Relaxed surfaces of La (Fm-3m)

Miller indices refer to the conventional cell with roughly a = 5.1 Å. A slab's termination, or an adsorbate's site, needn't be the most stable one. Unless it was free, the lattice is the bulk crystal's, which may come from another functional.

A (111) slab (La5), relaxed in PBEsol:
5
Lattice="3.6214 0 0 -1.8107 3.1362 0 0 0 27.4675" pbc="T T F"
La 0 0 7.932
La 0 2.091 10.742
La 1.811 1.045 13.734
La 0 0 16.725
La 0 2.091 19.536

A (100) slab (La6), relaxed in PBEsol:
6
Lattice="3.6214 0 0 0 3.6214 0 0 0 28.4436" pbc="T T F"
La 0 0 8.066
La 1.811 1.811 10.451
La 0 0 12.855
La 1.811 1.811 15.589
La 0 0 17.992
La 1.811 1.811 20.378

A (221) slab (La36), relaxed in PBEsol:
36
Lattice="3.6214 0 0 0 21.7284 0 0 0 31.0043" pbc="T T F"
La 0 21.421 8.142
La 1.811 2.847 8.72
La 1.811 13.759 8.992
La 0 5.972 9.523
La 0 16.969 9.513
La 1.811 9.254 10.22
La 1.811 19.862 10.635
La 0 1.239 11.25
La 0 12.102 11.436
La 1.811 4.219 11.977
La 1.811 15.167 12.071
La 0 7.325 12.683
La 0 17.992 13.078
La 1.811 10.188 13.82
La 1.811 21.11 13.803
La 0 2.431 14.602
La 0 13.297 14.659
La 1.811 5.52 15.364
La 1.811 16.208 15.64
La 0 8.431 16.345
La 0 19.297 16.402
La 1.811 0.619 17.202
La 1.811 11.54 17.185
La 0 3.737 17.926
La 0 14.404 18.321
La 1.811 6.562 18.933
La 1.811 17.509 19.028
La 0 9.626 19.568
La 0 20.489 19.754
La 1.811 1.866 20.369
La 1.811 12.474 20.784
La 0 4.76 21.491
La 0 15.757 21.482
La 1.811 7.97 22.012
La 1.811 18.882 22.284
La 0 0.307 22.862

A (221) slab (La18), relaxed in PBEsol:
18
Lattice="3.6214 0 0 0 10.8642 0 0 0 30.1507" pbc="T T F"
La 0 10.591 8.114
La 1.811 2.86 8.717
La 0 6.117 9.423
La 1.811 9.044 10.575
La 0 1.234 11.261
La 1.811 4.257 11.901
La 0 7.14 12.978
La 1.811 10.243 13.803
La 0 2.463 14.603
La 1.811 5.383 15.548
La 0 8.467 16.348
La 1.811 0.707 17.173
La 0 3.59 18.249
La 1.811 6.612 18.889
La 0 9.667 19.576
La 1.811 1.729 20.728
La 0 4.987 21.434
La 1.811 8.119 22.037

A (311) slab (La20), relaxed in PBEsol:
20
Lattice="3.6214 0 0 0 12.0108 0 0 0 31.0817" pbc="T T F"
La 0 11.96 8.146
La 1.811 9.324 9.375
La 0 3.172 9.501
La 1.811 0.552 11.019
La 0 6.546 11.011
La 0 9.834 12.321
La 1.811 3.806 12.447
La 0 1.126 13.966
La 1.811 7.096 14.015
La 0 4.402 15.516
La 1.811 10.338 15.566
La 1.811 1.604 17.116
La 0 7.644 17.067
La 0 10.934 18.635
La 1.811 4.907 18.761
La 0 2.178 20.063
La 1.811 8.195 20.071
La 1.811 11.568 21.581
La 0 5.417 21.706
La 1.811 2.781 22.936

A (331) slab (La26), relaxed in PBEsol:
26
Lattice="3.6214 0 0 0 15.7853 0 0 0 30.9142" pbc="T T F"
La 0 15.429 8.117
La 1.811 2.709 9.02
La 0 10.972 9.136
La 0 5.785 10.047
La 1.811 13.677 10.442
La 0 0.87 11.365
La 1.811 8.765 11.392
La 1.811 3.777 12.384
La 0 11.512 12.603
La 0 6.645 13.572
La 1.811 14.501 13.717
La 0 1.73 14.8
La 1.811 9.499 14.934
La 1.811 4.625 15.98
La 0 12.394 16.114
La 1.811 15.408 17.197
La 0 7.479 17.343
La 0 2.611 18.311
La 1.811 10.346 18.53
La 1.811 5.358 19.523
La 0 13.254 19.549
La 1.811 0.447 20.472
La 0 8.338 20.867
La 0 3.151 21.778
La 1.811 11.414 21.895
La 0 14.48 22.798

A (211) slab (La15), relaxed in PBEsol:
15
Lattice="3.6214 0 0 0 8.8706 0 0 0 30.2757" pbc="T T F"
La 0 8.847 8.08
La 1.811 5.986 8.877
La 0 2.922 10.025
La 1.811 8.846 11.014
La 0 5.934 11.897
La 1.811 2.947 13.062
La 0 0.014 14.1
La 1.811 5.914 15.138
La 0 2.942 16.176
La 1.811 0.009 17.213
La 0 5.894 18.378
La 1.811 2.982 19.261
La 0 0.035 20.25
La 1.811 5.842 21.398
La 0 2.981 22.196

A (331) slab (La13), relaxed in PBEsol:
13
Lattice="3.6214 0 0 1.8107 7.8927 0 0 0 29.7393" pbc="T T F"
La 1.81 7.737 8.053
La 1.81 2.889 8.943
La 3.623 5.81 10.295
La 3.619 0.88 11.303
La 1.812 3.659 12.504
La 3.619 6.684 13.671
La 3.621 1.662 14.87
La 1.813 4.532 16.068
La 3.621 7.557 17.235
La 3.623 2.443 18.436
La 1.809 5.406 19.445
La 1.811 0.434 20.796
La 3.622 3.479 21.686

A (511) slab (La16), relaxed in PBEsol:
16
Lattice="3.6214 0 0 -1.8107 9.4087 0 0 0 30.4243" pbc="T T F"
La 1.811 9.394 8.119
La 0 3.383 8.968
La 0 7.01 9.845
La 1.811 1.071 10.884
La 1.811 4.543 11.764
La 1.811 8.004 12.669
La 0 2.126 13.675
La 0 5.585 14.74
La 0 9.051 15.685
La 1.811 3.101 16.749
La 1.811 6.632 17.756
La 0 0.684 18.66
La 0 4.156 19.541
La 0 7.626 20.58
La 1.811 1.844 21.456
La 1.811 5.242 22.306

A (511) slab (La32), relaxed in PBEsol:
32
Lattice="3.6214 0 0 0 18.8174 0 0 0 31.4099" pbc="T T F"
La 0 18.778 8.185
La 0 3.359 8.98
La 1.811 12.87 9.103
La 1.811 16.347 9.83
La 0 6.917 9.96
La 0 10.459 10.81
La 1.811 1.066 10.93
La 1.811 4.511 11.764
La 0 13.985 11.849
La 0 17.394 12.651
La 1.811 8.009 12.776
La 1.811 11.488 13.621
La 0 2.135 13.733
La 0 5.581 14.603
La 1.811 14.999 14.795
La 0 9.108 15.725
La 1.811 18.421 15.685
La 0 12.53 16.615
La 1.811 3.13 16.807
La 1.811 6.577 17.677
La 0 16.041 17.789
La 0 0.703 18.634
La 1.811 10.135 18.759
La 0 4.201 19.646
La 1.811 13.544 19.561
La 0 7.646 20.48
La 1.811 17.07 20.6
La 1.811 1.795 21.45
La 0 11.182 21.58
La 0 14.659 22.307
La 1.811 5.353 22.43
La 1.811 8.751 23.225

A (110) slab (La18), relaxed in PBEsol:
18
Lattice="3.6214 0 0 0 10.2429 0 0 0 31.9363" pbc="T T F"
La 0 10.224 8.194
La 1.811 2.736 9.586
La 1.811 7.451 9.572
La 0 10.204 11.287
La 0 5.137 11.618
La 1.811 2.483 13.188
La 1.811 7.755 13.26
La 0 0.038 15.087
La 0 5.077 15.057
La 1.811 7.644 16.849
La 1.811 2.605 16.879
La 0 5.199 18.748
La 0 10.17 18.676
La 1.811 2.546 20.318
La 1.811 7.721 20.649
La 0 0.231 22.365
La 0 4.946 22.351
La 1.811 7.701 23.742
